Relaxed structures: P63/mmc Re(10-11) on C2/c Lu2SiO5(20-1)

8 cells of Re(10-11) on 2 of Lu2SiO5(20-1), with [01-1-1] along [010]; the film is strained by +4.3% and −1.2% in the plane and −1.1% along its normal. The learned potential PET-MAD placed the film on the substrate, for up to three pairs of terminations. DFT then relaxed up to 6 Å on each side of the interface, with the rest of the substrate held and the rest of the film rigid, and the same atoms of each slab alone.

The interface (Lu48O120Re96Si24), relaxed in r2SCAN+rVV10:
288
Lattice="6.5639 0 0 0 17.4338 0 0 0 46.08" pbc="T T F"
O 2.997 0.601 6.844
O 6.279 9.318 6.844
O 0.324 5.476 7.402
O 3.606 14.193 7.402
O 3.691 3.024 7.76
Lu 4.837 4.913 7.801
O 4.793 7.113 7.826
O 0.409 11.741 7.76
Lu 1.555 13.63 7.801
O 1.511 15.83 7.826
Si 2.693 1.709 7.94
Si 5.976 10.426 7.94
Lu 0.307 7.59 8.018
Lu 3.589 16.307 8.018
O 2.414 8.329 8.293
O 5.696 17.046 8.293
O 1.18 2.218 8.363
O 4.462 10.935 8.363
O 3.083 5.723 8.85
Si 3.546 7.3 8.84
O 6.365 14.44 8.85
Si 0.264 16.017 8.84
Lu 5.479 1.732 8.851
Lu 2.197 10.449 8.851
Lu 1.329 4.478 8.965
Lu 4.611 13.195 8.965
O 3.309 0.991 9.328
O 0.027 9.708 9.328
O 5.765 3.899 9.368
O 2.483 12.616 9.368
O 0.718 6.454 9.975
O 4 15.171 9.975
O 4.11 7.797 10.278
O 0.828 16.514 10.278
O 5.949 1.605 10.861
O 2.667 10.321 10.861
Lu 1.679 1.026 11.054
Lu 4.961 9.743 11.054
O 1.408 3.58 11.196
O 4.69 12.297 11.196
Lu 5.776 3.77 11.525
Si 0.562 6.829 11.528
Lu 2.494 12.487 11.525
Si 3.844 15.546 11.528
O 3.778 4.668 11.651
O 0.497 13.385 11.651
O 6.502 8.3 11.782
O 3.22 17.017 11.782
O 3.245 2.142 12.187
O 6.527 10.858 12.187
Si 2.674 3.656 12.256
O 6.132 5.783 12.269
Lu 4.1 6.755 12.251
Si 5.956 12.373 12.256
O 2.85 14.5 12.269
Lu 0.818 15.472 12.251
O 1.917 6.9 12.45
O 5.199 15.617 12.45
Lu 4.964 0.752 12.598
Lu 1.682 9.469 12.598
O 0.643 0.198 12.814
O 3.926 8.915 12.814
O 5.581 2.742 13.419
O 2.299 11.459 13.419
O 2.299 4.096 13.763
O 5.581 12.813 13.763
O 3.926 6.641 14.368
O 0.643 15.357 14.368
Lu 1.682 6.087 14.584
Lu 4.964 14.804 14.584
O 1.917 8.655 14.732
O 5.199 17.372 14.732
Lu 0.818 0.083 14.931
Si 5.956 3.183 14.926
Lu 4.1 8.8 14.931
Si 2.674 11.899 14.926
O 2.813 1.014 15.069
O 6.526 4.699 15.054
O 6.095 9.731 15.069
O 3.244 13.416 15.054
O 0.469 2.159 15.579
O 0.038 7.191 15.595
O 3.751 10.875 15.579
O 3.32 15.908 15.595
Lu 2.464 3.09 15.718
Si 0.608 8.707 15.723
Lu 5.746 11.806 15.718
Si 3.89 17.424 15.723
O 4.647 3.234 15.916
O 1.365 11.951 15.916
Lu 4.882 5.803 16.064
Lu 1.6 14.52 16.064
O 2.638 5.249 16.28
O 5.92 13.966 16.28
O 4.265 7.794 16.886
O 0.983 16.51 16.886
O 4.265 0.431 17.229
O 0.983 9.148 17.229
O 2.638 2.975 17.835
O 5.92 11.692 17.835
Lu 4.882 2.421 18.051
Lu 1.6 11.138 18.051
O 4.647 4.99 18.199
O 1.365 13.707 18.199
Lu 2.464 5.135 18.397
Si 3.89 8.234 18.392
Lu 5.746 13.852 18.397
Si 0.608 16.951 18.392
O 0.038 1.033 18.52
O 0.469 6.066 18.536
O 3.32 9.75 18.52
O 3.751 14.783 18.536
O 2.813 7.21 19.046
O 6.095 15.927 19.046
O 6.526 3.526 19.061
O 3.244 12.243 19.061
Si 5.956 5.042 19.189
Lu 0.818 8.141 19.184
Si 2.674 13.759 19.189
Lu 4.1 16.858 19.184
O 5.199 8.286 19.383
O 1.917 17.003 19.383
Lu 1.682 2.138 19.531
Lu 4.964 10.855 19.531
O 3.926 1.584 19.747
O 0.643 10.301 19.747
O 2.299 4.128 20.352
O 5.581 12.845 20.352
O 5.581 5.482 20.696
O 2.299 14.199 20.696
O 0.643 8.027 21.302
O 3.926 16.743 21.302
Lu 4.964 7.473 21.517
Lu 1.682 16.189 21.517
O 1.917 1.325 21.666
O 5.199 10.041 21.666
Lu 4.105 1.477 21.849
Si 2.686 4.574 21.854
Lu 0.824 10.172 21.874
Si 5.966 13.275 21.856
O 6.102 2.422 21.966
O 3.236 6.096 21.978
O 2.817 11.107 22.015
O 6.547 14.783 21.993
O 0.015 17.307 22.427
O 3.779 3.561 22.491
O 3.328 8.566 22.518
O 0.468 12.245 22.521
Si 0.591 1.378 22.629
Lu 5.767 4.476 22.643
Lu 2.466 13.18 22.637
Si 3.893 10.081 22.673
O 4.649 13.323 22.832
O 1.383 4.613 22.852
Lu 1.597 7.19 23.007
Lu 4.895 15.908 22.967
O 2.643 15.331 23.209
O 5.898 6.645 23.252
O 4.276 0.419 23.723
O 1.075 9.195 23.854
O 0.913 1.815 24.149
O 4.257 10.515 24.186
O 6.012 4.37 24.771
O 2.703 13.074 24.763
Lu 4.904 12.526 24.931
Lu 1.619 3.78 24.974
O 1.357 6.317 25.114
O 4.613 15.008 25.118
O 0.41 16.237 25.15
Si 3.867 0.862 25.218
O 3.273 2.378 25.259
Lu 5.676 6.464 25.35
Lu 2.403 15.206 25.268
Si 0.669 9.583 25.374
O 6.519 11.052 25.479
O 3.712 7.545 25.554
O 3.455 4.982 25.721
O 0.193 13.715 25.652
O 2.759 17.268 25.766
O 6.173 8.494 25.921
Si 6.033 15.155 25.877
Si 2.698 6.384 26.032
Lu 0.776 0.776 26.095
O 5.216 1.016 26.11
Lu 4.223 9.571 26.224
Lu 4.996 3.28 26.268
O 1.997 9.819 26.345
Lu 1.659 12.129 26.368
O 3.88 11.709 26.629
O 0.581 2.856 26.673
O 5.875 15.569 27.44
O 2.184 6.583 27.586
Re 4.032 12.104 28.576
Re 0.419 7.744 28.74
Re 2.052 9.883 28.73
Re 2.411 1.035 28.85
Re 0.507 2.911 28.757
Re 3.793 3.334 28.836
Re 5.496 5.343 28.835
Re 5.633 14.059 28.83
Re 0.786 16.377 28.767
Re 3.55 7.371 29.041
Re 1.931 13.703 29.015
Re 5.003 0.961 29.103
Re 1.625 5.154 29.098
Re 5.065 9.425 29.147
Re 0.069 11.725 29.184
Re 3.276 16.003 29.181
Re 2.25 11.705 30.749
Re 5.416 16.165 30.7
Re 0.529 0.846 30.757
Re 3.742 5.277 30.803
Re 5.485 7.355 30.846
Re 0.581 9.561 30.834
Re 3.872 13.916 30.81
Re 2.186 3.016 30.864
Re 4.921 2.66 31.036
Re 1.585 6.999 31.04
Re 3.241 9.151 31.047
Re 6.52 4.794 31.135
Re 4.88 11.339 31.13
Re 1.581 15.718 31.096
Re 3.256 0.463 31.159
Re 0.005 13.544 31.166
Re 5.386 0.482 32.857
Re 0.449 2.644 32.876
Re 2.066 4.862 32.873
Re 3.692 7.036 32.869
Re 5.344 9.203 32.859
Re 0.457 11.367 32.866
Re 2.12 13.539 32.868
Re 3.749 15.715 32.868
Re 1.501 0.089 33.205
Re 3.162 2.262 33.218
Re 4.79 4.439 33.226
Re 6.455 6.591 33.229
Re 1.52 8.776 33.211
Re 3.156 10.962 33.214
Re 4.828 13.118 33.227
Re 6.413 15.345 33.207
Re 3.608 0.143 34.942
Re 5.249 2.322 34.942
Re 0.326 4.501 34.942
Re 1.967 6.681 34.942
Re 3.608 8.86 34.942
Re 5.249 11.039 34.942
Re 0.326 13.218 34.942
Re 1.967 15.398 34.942
Re 1.363 1.92 35.28
Re 3.004 4.099 35.28
Re 4.645 6.279 35.28
Re 6.286 8.458 35.28
Re 1.363 10.637 35.28
Re 3.004 12.816 35.28
Re 4.645 14.996 35.28
Re 6.286 17.175 35.28
Re 3.503 1.951 37.036
Re 5.144 4.13 37.036
Re 0.221 6.309 37.036
Re 1.862 8.489 37.036
Re 3.503 10.668 37.036
Re 5.144 12.847 37.036
Re 0.221 15.026 37.036
Re 1.862 17.206 37.036
Re 6.222 1.516 37.416
Re 1.299 3.695 37.416
Re 2.94 5.875 37.416
Re 4.581 8.054 37.416
Re 6.222 10.233 37.416
Re 1.299 12.412 37.416
Re 2.94 14.592 37.416
Re 4.581 16.771 37.416
Re 1.755 1.555 39.043
Re 3.396 3.735 39.043
Re 5.037 5.914 39.043
Re 0.114 8.093 39.043
Re 1.755 10.272 39.043
Re 3.396 12.452 39.043
Re 5.037 14.631 39.043
Re 0.114 16.81 39.043
Re 4.418 1.279 39.312
Re 6.059 3.458 39.312
Re 1.136 5.637 39.312
Re 2.777 7.817 39.312
Re 4.418 9.996 39.312
Re 6.059 12.175 39.312
Re 1.136 14.354 39.312
Re 2.777 16.534 39.312

The strained slab of P63/mmc Re(10-11) alone (Re96), relaxed in r2SCAN+rVV10:
96
Lattice="6.5639 0 0 0 17.4338 0 0 0 24" pbc="T T F"
Re 2.24 1.224 6.69
Re 5.521 5.582 6.69
Re 2.239 9.941 6.69
Re 5.521 14.299 6.69
Re 4.214 3.134 6.765
Re 0.932 7.493 6.765
Re 4.214 11.851 6.765
Re 0.931 16.21 6.765
Re 0.32 2.905 6.975
Re 3.602 7.264 6.975
Re 0.32 11.622 6.975
Re 3.602 15.98 6.975
Re 4.978 0.76 7.061
Re 1.696 5.119 7.061
Re 4.978 9.477 7.061
Re 1.696 13.836 7.061
Re 0.576 0.792 8.703
Re 3.858 5.151 8.702
Re 0.576 9.509 8.702
Re 3.859 13.867 8.702
Re 2.302 2.963 8.754
Re 5.584 7.322 8.755
Re 2.302 11.68 8.754
Re 5.584 16.038 8.754
Re 3.287 0.418 9.019
Re 0.005 4.776 9.019
Re 3.287 9.135 9.019
Re 0.005 13.493 9.019
Re 4.966 2.61 9.059
Re 1.684 6.969 9.059
Re 4.966 11.327 9.059
Re 1.684 15.686 9.059
Re 5.421 0.422 10.806
Re 0.548 2.58 10.811
Re 2.139 4.781 10.806
Re 3.83 6.938 10.811
Re 5.421 9.139 10.806
Re 0.548 11.297 10.811
Re 2.139 13.498 10.806
Re 3.83 15.655 10.811
Re 1.571 0.029 11.16
Re 3.221 2.205 11.154
Re 4.853 4.388 11.16
Re 6.503 6.563 11.154
Re 1.571 8.746 11.16
Re 3.221 10.922 11.154
Re 4.853 13.105 11.16
Re 6.503 15.28 11.154
Re 3.676 0.089 12.882
Re 5.317 2.268 12.882
Re 0.394 4.447 12.882
Re 2.035 6.626 12.882
Re 3.676 8.806 12.882
Re 5.317 10.985 12.882
Re 0.394 13.164 12.882
Re 2.035 15.343 12.882
Re 1.431 1.866 13.22
Re 3.073 4.045 13.22
Re 4.713 6.224 13.22
Re 6.355 8.404 13.22
Re 1.431 10.583 13.22
Re 3.073 12.762 13.22
Re 4.713 14.941 13.22
Re 6.355 17.12 13.22
Re 3.571 1.897 14.976
Re 5.212 4.076 14.976
Re 0.289 6.255 14.976
Re 1.93 8.434 14.976
Re 3.571 10.614 14.976
Re 5.212 12.793 14.976
Re 0.289 14.972 14.976
Re 1.93 17.151 14.976
Re 6.291 1.462 15.356
Re 1.368 3.641 15.356
Re 3.009 5.82 15.356
Re 4.65 8 15.356
Re 6.291 10.179 15.356
Re 1.368 12.358 15.356
Re 3.009 14.537 15.356
Re 4.65 16.716 15.356
Re 1.824 1.501 16.983
Re 3.465 3.68 16.983
Re 5.106 5.859 16.983
Re 0.183 8.039 16.983
Re 1.824 10.218 16.983
Re 3.465 12.397 16.983
Re 5.106 14.576 16.983
Re 0.183 16.756 16.983
Re 4.487 1.225 17.252
Re 6.128 3.404 17.252
Re 1.205 5.583 17.252
Re 2.846 7.762 17.252
Re 4.487 9.942 17.252
Re 6.128 12.121 17.252
Re 1.205 14.3 17.252
Re 2.846 16.479 17.252
